Relaxed structures: Fm-3m Ag(110) on Cmcm CaPtO3(010)

6 cells of Ag(110) on 3 of CaPtO3(010), with [001] along [10-1]; the film is strained by +1.1% and −3.0% in the plane and +1.4% along its normal. The learned potential PET-MAD placed the film on the substrate, for up to three pairs of terminations. DFT then relaxed up to 6 Å on each side of the interface, with the rest of the substrate held and the rest of the film rigid, and the same atoms of each slab alone.

The interface (Ag48Ca30O90Pt30), relaxed in r2SCAN+rVV10:
198
Lattice="3.142 7.3569 0 -9.4261 0 0 0 0 50.4" pbc="T T F"
O -6.283 3.959 6.605
O -3.141 3.959 6.605
O 0.001 3.959 6.605
Pt -4.713 3.803 7.755
Pt -1.571 3.803 7.755
Pt 1.571 3.803 7.755
O -4.711 5.507 8.708
O -1.569 5.507 8.708
O 1.573 5.507 8.708
O -6.284 3.208 9.031
O -3.142 3.208 9.031
O 0 3.208 9.031
Ca -6.282 5.407 10.239
Ca -3.14 5.407 10.239
Ca 0.002 5.407 10.239
Ca -7.857 2.01 10.271
Ca -4.715 2.01 10.271
Ca -1.573 2.01 10.271
O -4.712 7.066 11.351
O -1.57 7.066 11.351
O 1.572 7.066 11.351
O -4.711 4.036 11.463
O -1.569 4.036 11.463
O 1.573 4.036 11.463
O -6.287 1.845 11.87
O -3.145 1.845 11.87
O -0.003 1.845 11.87
Pt -6.284 0.005 12.665
Pt -3.142 0.005 12.665
Pt 0 0.005 12.665
Pt -6.283 3.682 12.711
Pt -3.141 3.682 12.711
Pt 0.001 3.682 12.711
O -6.284 5.518 13.498
O -3.142 5.518 13.498
O 0 5.518 13.498
O -7.855 0.347 13.951
O -4.713 0.347 13.951
O -1.571 0.347 13.951
O -7.855 3.331 13.951
O -4.713 3.331 13.951
O -1.571 3.331 13.951
Ca -6.284 1.839 15.131
Ca -3.142 1.839 15.131
Ca 0 1.839 15.131
Ca -4.713 5.518 15.155
Ca -1.571 5.518 15.155
Ca 1.571 5.518 15.155
O -6.284 4.026 16.334
O -3.142 4.026 16.334
O 0 4.026 16.334
O -6.284 7.009 16.334
O -3.142 7.009 16.334
O 0 7.009 16.334
O -7.855 1.839 16.787
O -4.713 1.839 16.787
O -1.571 1.839 16.787
Pt -7.855 0 17.605
Pt -4.713 0 17.605
Pt -1.571 0 17.605
Pt -4.713 3.679 17.605
Pt -1.571 3.679 17.605
Pt 1.571 3.679 17.605
O -4.713 5.518 18.423
O -1.571 5.518 18.423
O 1.571 5.518 18.423
O -6.284 0.347 18.876
O -3.142 0.347 18.876
O 0 0.347 18.876
O -6.284 3.331 18.876
O -3.142 3.331 18.876
O 0 3.331 18.876
Ca -7.855 1.839 20.055
Ca -4.713 1.839 20.055
Ca -1.571 1.839 20.055
Ca -6.284 5.518 20.079
Ca -3.142 5.518 20.079
Ca 0 5.518 20.079
O -4.713 4.026 21.259
O -1.571 4.026 21.259
O 1.571 4.026 21.259
O -4.713 7.009 21.259
O -1.571 7.009 21.259
O 1.571 7.009 21.259
O -6.284 1.839 21.712
O -3.142 1.839 21.712
O 0 1.839 21.712
Pt -6.284 0 22.529
Pt -3.142 0 22.529
Pt 0 0 22.529
Pt -6.284 3.679 22.529
Pt -3.142 3.679 22.529
Pt 0 3.679 22.529
O -6.284 5.518 23.347
O -3.142 5.518 23.347
O 0 5.518 23.347
O -7.855 0.347 23.8
O -4.713 0.347 23.8
O -1.571 0.347 23.8
O -7.855 3.331 23.8
O -4.713 3.331 23.8
O -1.571 3.331 23.8
Ca -6.284 1.839 24.98
Ca -3.142 1.839 24.98
Ca 0 1.839 24.98
Ca -4.713 5.518 25.003
Ca -1.571 5.518 25.003
Ca 1.571 5.518 25.003
O -6.284 4.026 26.183
O -3.142 4.026 26.183
O 0 4.026 26.183
O -6.284 7.009 26.183
O -3.142 7.009 26.183
O 0 7.009 26.183
O -7.855 1.839 26.636
O -4.713 1.839 26.636
O -1.571 1.839 26.636
Pt -4.713 0.011 27.441
Pt -1.571 3.693 27.447
Pt 1.583 7.328 27.432
Pt -7.855 0.012 27.465
Pt -7.857 3.668 27.452
Pt -4.717 3.691 27.459
O -4.741 5.52 28.297
O -1.574 5.525 28.27
O 1.608 5.503 28.282
O 0.005 0.308 28.686
O -6.262 0.392 28.7
O -3.132 0.367 28.685
O -6.303 3.331 28.696
O -0.009 3.333 28.713
O -3.136 3.374 28.739
Ca -1.476 1.701 29.65
Ca -4.64 1.886 29.925
Ca 0.03 5.614 29.912
Ca -3.16 5.729 29.874
Ca -6.281 5.452 30.074
Ca -7.65 2.326 30.437
O -4.698 7.16 30.959
O -5.673 3.521 31.246
O -1.501 6.893 31.153
O 1.626 6.906 31.202
O -2.877 2.057 31.308
O 0.714 4.005 31.306
Pt -6.221 0.382 32.129
Pt 0.035 0.425 32.162
Ag -1.073 3.166 32.194
Pt -3.076 0.219 32.365
Ag -3.803 3.669 32.543
O -7.776 1.455 32.88
O -4.698 1.092 33.25
Ag 0.778 4.951 33.257
O -1.49 0.92 33.42
Ag -6.354 3.368 33.481
Ag -1.943 5.406 33.694
Ag -4.69 6.088 33.661
Ag -1.578 2.811 34.944
Ag -8.31 1.711 35.078
Ag 0.109 6.76 35.128
Ag -5.698 0.493 35.176
Ag -6.791 5.462 35.239
Ag -4.09 4.051 35.258
Ag 0.519 4.144 36.401
Ag -6.255 2.954 36.533
Ag -0.958 0.542 36.604
Ag -3.601 1.701 36.643
Ag -2.022 5.388 36.561
Ag -4.65 6.632 36.576
Ag -5.71 0.487 38.007
Ag -8.313 1.757 37.981
Ag -1.505 2.983 37.966
Ag -6.771 5.384 38.039
Ag 0.071 6.582 37.989
Ag -4.146 4.174 38.056
Ag -0.993 0.495 39.484
Ag -3.611 1.721 39.484
Ag -6.229 2.947 39.484
Ag 0.578 4.174 39.484
Ag -2.04 5.4 39.484
Ag -4.658 6.626 39.484
Ag -5.706 0.493 40.933
Ag -8.325 1.719 40.933
Ag -1.517 2.945 40.933
Ag -4.135 4.172 40.933
Ag -6.754 5.398 40.933
Ag 0.054 6.624 40.933
Ag -0.993 0.492 42.436
Ag -3.611 1.718 42.436
Ag -6.229 2.944 42.436
Ag 0.578 4.17 42.436
Ag -2.04 5.396 42.436
Ag -4.658 6.623 42.436
Ag -5.708 0.491 43.798
Ag -8.327 1.717 43.798
Ag -1.519 2.943 43.798
Ag -4.137 4.17 43.798
Ag -6.756 5.396 43.798
Ag 0.052 6.622 43.798

The strained slab of Fm-3m Ag(110) alone (Ag48), relaxed in r2SCAN+rVV10:
48
Lattice="3.142 7.3569 0 -9.4261 0 0 0 0 24" pbc="T T F"
Ag -0.993 0.487 6.949
Ag -6.234 2.925 6.95
Ag -2.037 5.394 6.949
Ag -4.654 6.627 6.948
Ag -3.614 1.706 6.951
Ag 0.578 4.16 6.95
Ag -5.702 0.483 8.323
Ag -8.324 1.711 8.324
Ag -1.517 2.937 8.313
Ag -4.134 4.165 8.3
Ag -6.748 5.389 8.302
Ag 0.059 6.613 8.316
Ag -0.991 0.481 9.824
Ag -3.607 1.714 9.824
Ag -6.223 2.943 9.821
Ag 0.582 4.163 9.822
Ag -2.039 5.386 9.822
Ag -4.659 6.609 9.822
Ag -5.704 0.485 11.269
Ag -8.32 1.709 11.269
Ag -1.512 2.936 11.269
Ag -4.13 4.163 11.271
Ag -6.752 5.388 11.272
Ag 0.056 6.615 11.27
Ag -0.991 0.484 12.738
Ag -3.609 1.71 12.738
Ag -6.228 2.936 12.738
Ag 0.58 4.162 12.738
Ag -2.038 5.388 12.738
Ag -4.657 6.615 12.738
Ag -5.704 0.482 14.187
Ag -8.323 1.708 14.187
Ag -1.515 2.934 14.187
Ag -4.133 4.16 14.187
Ag -6.752 5.386 14.187
Ag 0.056 6.613 14.187
Ag -0.991 0.481 15.69
Ag -3.609 1.707 15.69
Ag -6.228 2.933 15.69
Ag 0.58 4.159 15.69
Ag -2.038 5.385 15.69
Ag -4.657 6.612 15.69
Ag -5.707 0.48 17.052
Ag -8.325 1.706 17.052
Ag -1.517 2.932 17.052
Ag -4.136 4.158 17.052
Ag -6.754 5.385 17.052
Ag 0.054 6.611 17.052

The interface (Ag48Ca30O90Pt30), relaxed in r2SCAN+rVV10:
198
Lattice="3.142 7.3569 0 -9.4261 0 0 0 0 50.4" pbc="T T F"
Ca -7.861 1.84 7.137
Ca -4.719 1.84 7.137
Ca -1.577 1.84 7.137
O -4.711 3.954 7.967
O -1.569 3.954 7.967
O 1.573 3.954 7.967
O -4.712 7.08 7.968
O -1.57 7.08 7.968
O 1.572 7.08 7.968
O -6.289 1.839 8.526
O -3.147 1.839 8.526
O -0.005 1.839 8.526
Pt -6.281 3.727 9.245
Pt -3.139 3.727 9.245
Pt 0.003 3.727 9.245
Pt -6.283 7.309 9.245
Pt -3.141 7.309 9.245
Pt 0.001 7.309 9.245
O -6.284 5.518 10.053
O -3.142 5.518 10.053
O 0 5.518 10.053
O -7.854 0.293 10.53
O -4.712 0.293 10.53
O -1.57 0.293 10.53
O -7.853 3.386 10.528
O -4.711 3.386 10.528
O -1.569 3.386 10.528
Ca -6.284 1.838 11.689
Ca -3.142 1.838 11.689
Ca 0 1.838 11.689
Ca -4.712 5.518 11.729
Ca -1.57 5.518 11.729
Ca 1.572 5.518 11.729
O -6.284 4.026 12.905
O -3.142 4.026 12.905
O 0 4.026 12.905
O -6.284 7.009 12.905
O -3.142 7.009 12.905
O 0 7.009 12.905
O -7.855 1.839 13.358
O -4.713 1.839 13.358
O -1.571 1.839 13.358
Pt -7.855 0 14.176
Pt -4.713 0 14.176
Pt -1.571 0 14.176
Pt -4.713 3.679 14.176
Pt -1.571 3.679 14.176
Pt 1.571 3.679 14.176
O -4.713 5.518 14.993
O -1.571 5.518 14.993
O 1.571 5.518 14.993
O -6.284 0.347 15.446
O -3.142 0.347 15.446
O 0 0.347 15.446
O -6.284 3.331 15.446
O -3.142 3.331 15.446
O 0 3.331 15.446
Ca -7.855 1.839 16.626
Ca -4.713 1.839 16.626
Ca -1.571 1.839 16.626
Ca -6.284 5.518 16.65
Ca -3.142 5.518 16.65
Ca 0 5.518 16.65
O -4.713 4.026 17.829
O -1.571 4.026 17.829
O 1.571 4.026 17.829
O -4.713 7.009 17.829
O -1.571 7.009 17.829
O 1.571 7.009 17.829
O -6.284 1.839 18.282
O -3.142 1.839 18.282
O 0 1.839 18.282
Pt -6.284 0 19.1
Pt -3.142 0 19.1
Pt 0 0 19.1
Pt -6.284 3.679 19.1
Pt -3.142 3.679 19.1
Pt 0 3.679 19.1
O -6.284 5.518 19.918
O -3.142 5.518 19.918
O 0 5.518 19.918
O -7.855 0.347 20.371
O -4.713 0.347 20.371
O -1.571 0.347 20.371
O -7.855 3.331 20.371
O -4.713 3.331 20.371
O -1.571 3.331 20.371
Ca -6.284 1.839 21.551
Ca -3.142 1.839 21.551
Ca 0 1.839 21.551
Ca -4.713 5.518 21.574
Ca -1.571 5.518 21.574
Ca 1.571 5.518 21.574
O -6.284 4.026 22.754
O -3.142 4.026 22.754
O 0 4.026 22.754
O -6.284 7.009 22.754
O -3.142 7.009 22.754
O 0 7.009 22.754
O -7.855 1.839 23.207
O -4.713 1.839 23.207
O -1.571 1.839 23.207
Pt -7.855 0 24.024
Pt -4.713 0 24.024
Pt -1.571 0 24.024
Pt -4.713 3.679 24.024
Pt -1.571 3.679 24.024
Pt 1.571 3.679 24.024
O -4.713 5.518 24.842
O -1.571 5.518 24.842
O 1.571 5.518 24.842
O -6.284 0.347 25.295
O -3.142 0.347 25.295
O 0 0.347 25.295
O -6.284 3.331 25.295
O -3.142 3.331 25.295
O 0 3.331 25.295
Ca -7.856 1.839 26.461
Ca -4.715 1.842 26.457
Ca -1.571 1.836 26.456
Ca -6.284 5.517 26.496
Ca -3.143 5.518 26.495
Ca 0 5.518 26.495
O -4.719 4 27.669
O -1.574 3.994 27.659
O 1.577 3.997 27.667
O -4.721 7.038 27.667
O -1.57 7.042 27.659
O 1.574 7.036 27.669
O -6.282 1.85 28.124
O -3.143 1.839 28.119
O -0.004 1.829 28.124
Pt -6.29 0.034 28.927
Pt -3.138 0.032 28.931
Pt -0.003 0.019 28.948
Pt -3.149 3.647 28.93
Pt 0.003 3.645 28.927
Pt -6.283 3.66 28.948
O -3.186 5.52 29.688
O 0.044 5.516 29.688
O -6.285 5.518 29.752
O -7.855 0.275 30.203
O -4.714 0.293 30.192
O -1.577 0.283 30.216
O -7.859 3.403 30.204
O -4.711 3.396 30.215
O -1.574 3.388 30.191
Ca -1.57 5.519 31.095
Ca -4.702 5.519 31.248
Ca 1.56 5.516 31.249
Ag -7.899 1.836 31.809
Ag -4.783 1.823 31.865
Ag -1.586 1.862 31.864
Ag 0.007 0.38 33.536
Ag -6.39 3.293 33.538
Ag -3.316 0.437 33.741
Ag -3.05 3.238 33.763
Ag -6.446 0.483 33.896
Ag 0.067 3.197 33.879
Ag -1.621 5.524 33.939
Ag -4.853 5.327 34.429
Ag 1.603 5.705 34.447
Ag -1.769 1.329 35.812
Ag -4.632 2.325 35.805
Ag -8.621 0.091 36.102
Ag -7.216 3.554 36.098
Ag -0.351 4.815 36.19
Ag -2.915 6.182 36.191
Ag -3.895 0.064 37.368
Ag -2.513 3.584 37.374
Ag -5.062 4.841 37.402
Ag 1.793 6.161 37.406
Ag -6.561 1.237 37.509
Ag 0.157 2.41 37.515
Ag -1.895 1.21 38.945
Ag -4.513 2.436 38.945
Ag -7.131 3.662 38.945
Ag -0.324 4.888 38.945
Ag -2.942 6.114 38.945
Ag -5.561 7.34 38.945
Ag -6.608 1.208 40.395
Ag 0.199 2.434 40.395
Ag -2.419 3.66 40.395
Ag -5.037 4.886 40.395
Ag 1.77 6.112 40.395
Ag -0.848 7.338 40.395
Ag -1.895 1.207 41.898
Ag -4.513 2.433 41.898
Ag -7.131 3.659 41.898
Ag -0.324 4.885 41.898
Ag -2.942 6.111 41.898
Ag -5.56 7.337 41.898
Ag -6.611 1.206 43.26
Ag 0.197 2.432 43.26
Ag -2.421 3.658 43.26
Ag -5.04 4.884 43.26
Ag 1.768 6.11 43.26
Ag -0.85 7.337 43.26

The interface (Ag48Ca30O90Pt30), relaxed in r2SCAN+rVV10:
198
Lattice="3.142 7.3569 0 -9.4261 0 0 0 0 50.4" pbc="T T F"
Ca -6.28 5.521 7.379
Ca -3.138 5.521 7.379
Ca 0.004 5.521 7.379
O -4.714 4.031 8.006
O -1.571 4.031 8.006
O 1.57 4.031 8.006
O -4.712 7.006 8.004
O -1.57 7.006 8.004
O 1.572 7.006 8.004
O -6.293 1.842 8.435
O -3.151 1.842 8.435
O -0.009 1.842 8.435
Pt -6.283 0.095 9.274
Pt -3.141 0.095 9.274
Pt 0.001 0.095 9.274
Pt -6.283 3.587 9.275
Pt -3.141 3.587 9.275
Pt 0.001 3.587 9.275
O -6.283 5.519 10.025
O -3.141 5.519 10.025
O 0.001 5.519 10.025
O -7.855 0.392 10.526
O -4.713 0.392 10.526
O -1.571 0.392 10.526
O -7.855 3.287 10.526
O -4.713 3.287 10.526
O -1.571 3.287 10.526
Ca -4.712 5.517 11.694
Ca -1.57 5.517 11.694
Ca 1.573 5.517 11.694
Ca -6.284 1.839 11.768
Ca -3.142 1.839 11.768
Ca 0 1.839 11.768
O -6.284 4.026 12.921
O -3.142 4.026 12.921
O 0 4.026 12.921
O -6.284 7.009 12.921
O -3.142 7.009 12.921
O 0 7.009 12.921
O -7.855 1.839 13.374
O -4.713 1.839 13.374
O -1.571 1.839 13.374
Pt -7.855 0 14.191
Pt -4.713 0 14.191
Pt -1.571 0 14.191
Pt -4.713 3.679 14.191
Pt -1.571 3.679 14.191
Pt 1.571 3.679 14.191
O -4.713 5.518 15.009
O -1.571 5.518 15.009
O 1.571 5.518 15.009
O -6.284 0.347 15.462
O -3.142 0.347 15.462
O 0 0.347 15.462
O -6.284 3.331 15.462
O -3.142 3.331 15.462
O 0 3.331 15.462
Ca -7.855 1.839 16.642
Ca -4.713 1.839 16.642
Ca -1.571 1.839 16.642
Ca -6.284 5.518 16.665
Ca -3.142 5.518 16.665
Ca 0 5.518 16.665
O -4.713 4.026 17.845
O -1.571 4.026 17.845
O 1.571 4.026 17.845
O -4.713 7.009 17.845
O -1.571 7.009 17.845
O 1.571 7.009 17.845
O -6.284 1.839 18.298
O -3.142 1.839 18.298
O 0 1.839 18.298
Pt -6.284 0 19.116
Pt -3.142 0 19.116
Pt 0 0 19.116
Pt -6.284 3.679 19.116
Pt -3.142 3.679 19.116
Pt 0 3.679 19.116
O -6.284 5.518 19.934
O -3.142 5.518 19.934
O 0 5.518 19.934
O -7.855 0.347 20.387
O -4.713 0.347 20.387
O -1.571 0.347 20.387
O -7.855 3.331 20.387
O -4.713 3.331 20.387
O -1.571 3.331 20.387
Ca -6.284 1.839 21.566
Ca -3.142 1.839 21.566
Ca 0 1.839 21.566
Ca -4.713 5.518 21.59
Ca -1.571 5.518 21.59
Ca 1.571 5.518 21.59
O -6.284 4.026 22.769
O -3.142 4.026 22.769
O 0 4.026 22.769
O -6.284 7.009 22.769
O -3.142 7.009 22.769
O 0 7.009 22.769
O -7.855 1.839 23.223
O -4.713 1.839 23.223
O -1.571 1.839 23.223
Pt -7.855 0 24.04
Pt -4.713 0 24.04
Pt -1.571 0 24.04
Pt -4.713 3.679 24.04
Pt -1.571 3.679 24.04
Pt 1.571 3.679 24.04
O -4.713 5.518 24.858
O -1.571 5.518 24.858
O 1.571 5.518 24.858
O -6.284 0.347 25.311
O -3.142 0.347 25.311
O 0 0.347 25.311
O -6.284 3.331 25.311
O -3.142 3.331 25.311
O 0 3.331 25.311
Ca -7.854 1.842 26.502
Ca -4.713 1.837 26.5
Ca -1.569 1.841 26.501
Ca -6.284 5.519 26.49
Ca -3.141 5.517 26.491
Ca 0 5.521 26.491
O -4.711 4.048 27.686
O -1.568 4.055 27.694
O 1.572 4.059 27.692
O -4.71 6.986 27.689
O -1.567 6.98 27.698
O 1.57 6.988 27.692
O -6.283 1.836 28.144
O -3.141 1.836 28.135
O 0.002 1.851 28.142
Pt -6.284 3.717 28.941
Pt -3.139 3.708 28.942
Pt -6.279 7.327 28.94
Pt 0.003 3.726 28.953
Pt -3.139 7.318 28.951
Pt -0.002 7.323 28.954
O -6.279 5.522 29.778
O -3.145 5.511 29.795
O 0.003 5.526 29.819
O -7.85 0.376 30.201
O -4.713 0.371 30.217
O -1.569 0.383 30.207
O -7.851 3.314 30.206
O -4.709 3.3 30.202
O -1.57 3.307 30.207
Ca 0.021 1.841 31.111
Ca -6.29 1.853 31.12
Ca -3.141 1.839 31.161
Ag -4.716 5.401 31.612
Ag -1.618 5.434 31.642
Ag 1.618 5.701 31.635
Ag 0.078 4.293 33.421
Ag -3.16 6.856 33.372
Ag -6.382 4.187 33.491
Ag -6.081 6.936 33.52
Ag -1.408 2.112 33.791
Ag -4.782 1.643 33.861
Ag -3.438 4.147 33.966
Ag 0.486 6.985 34.087
Ag -7.791 1.903 34.276
Ag -1.516 5.615 35.557
Ag 1.233 4.457 35.825
Ag -4.2 6.803 35.839
Ag -0.472 0.697 35.942
Ag -5.631 3.225 35.935
Ag -3.055 1.961 35.952
Ag -5.182 0.667 37.203
Ag -7.765 1.96 37.245
Ag -0.928 3.246 37.204
Ag -3.517 4.456 37.213
Ag 0.539 6.807 37.199
Ag -6.202 5.634 37.314
Ag -0.438 0.73 38.739
Ag -3.056 1.956 38.739
Ag -5.675 3.182 38.739
Ag 1.133 4.408 38.739
Ag -1.485 5.634 38.739
Ag -4.104 6.861 38.739
Ag -5.152 0.728 40.188
Ag -7.77 1.954 40.188
Ag -0.962 3.18 40.188
Ag -3.581 4.406 40.188
Ag -6.199 5.632 40.188
Ag 0.609 6.859 40.188
Ag -0.438 0.727 41.692
Ag -3.056 1.953 41.692
Ag -5.675 3.179 41.692
Ag 1.133 4.405 41.692
Ag -1.485 5.631 41.692
Ag -4.104 6.857 41.692
Ag -5.154 0.726 43.053
Ag -7.772 1.952 43.053
Ag -0.964 3.178 43.053
Ag -3.583 4.404 43.053
Ag -6.201 5.63 43.053
Ag 0.607 6.856 43.053
